Relaxed crystal structures

La3YO6 (Cm), relaxed in r2SCAN:
{"group": "Cm", "cell": {"a": 14.747, "b": 3.681, "c": 18.199, "beta": 101.24}, "sites": [["La", "2a", 0.635, 0, 0.245], ["La", "2a", 0.6406, 0, 0.7489], ["La", "2a", 0.367, 0, 0.2544], ["La", "2a", 0.3742, 0, 0.7587], ["La", "2a", 0.6902, 0, 0.0682], ["La", "2a", 0.6993, 0, 0.5743], ["La", "2a", 0.319, 0, 0.4356], ["La", "2a", 0.3177, 0, 0.9351], ["Y", "2a", 0.9728, 0, 0.0922], ["Y", "2a", 0.9788, 0, 0.5951], ["La", "2a", 0.0412, 0, 0.4086], ["Y", "2a", 0.0356, 0, 0.9109], ["O", "2a", 0.1234, 0, 0.1397], ["O", "2a", 0.1297, 0, 0.6437], ["O", "2a", 0.8775, 0, 0.3609], ["O", "2a", 0.8853, 0, 0.865], ["O", "2a", 0.8324, 0, 0.0213], ["O", "2a", 0.8391, 0, 0.5229], ["O", "2a", 0.1852, 0, 0.4897], ["O", "2a", 0.1755, 0, 0.9827], ["O", "2a", 0.7882, 0, 0.1928], ["O", "2a", 0.7975, 0, 0.6958], ["O", "2a", 0.2011, 0, 0.3174], ["O", "2a", 0.2176, 0, 0.8128], ["O", "2a", 0.4679, 0, 0.1632], ["O", "2a", 0.476, 0, 0.6684], ["O", "2a", 0.5264, 0, 0.3268], ["O", "2a", 0.5379, 0, 0.8387], ["O", "2a", 0.5049, 0, 0.0016], ["O", "2a", 0.5092, 0, 0.506]]}

Ca2LaSbO6 (P21), no spin, relaxed in r2SCAN:
{"group": "P2_1", "cell": {"a": 5.682, "b": 5.882, "c": 9.946, "beta": 124.72}, "sites": [["Ca", "2a", 0.0126, 0, 0.764], ["Sb", "2a", 0.4965, 0.001, 0.244], ["La", "2a", 0.2364, 0.0516, 0.4996], ["Ca", "2a", 0.7687, 0.9516, 0.0055], ["O", "2a", 0.3935, 0.0632, 0.023], ["O", "2a", 0.6304, 0.9628, 0.4818], ["O", "2a", 0.1667, 0.1769, 0.2032], ["O", "2a", 0.8378, 0.8138, 0.3052], ["O", "2a", 0.244, 0.775, 0.6801], ["O", "2a", 0.7268, 0.2142, 0.8112]]}

Ca2LaSbO6 (Pc), no spin, relaxed in r2SCAN:
{"group": "Pc", "cell": {"a": 5.67, "b": 5.891, "c": 9.947, "beta": 124.74}, "sites": [["Ca", "2a", 0, 0.1965, 0], ["Ca", "2a", 0.2313, 0.2475, 0.7476], ["La", "2a", 0.464, 0.3012, 0.4945], ["Sb", "2a", 0.7293, 0.249, 0.2456], ["O", "2a", 0.0651, 0.0664, 0.2983], ["O", "2a", 0.3927, 0.4312, 0.1939], ["O", "2a", 0.486, 0.0289, 0.6801], ["O", "2a", 0.6156, 0.2964, 0.0171], ["O", "2a", 0.8512, 0.1983, 0.4758], ["O", "2a", 0.9709, 0.4693, 0.8123]]}
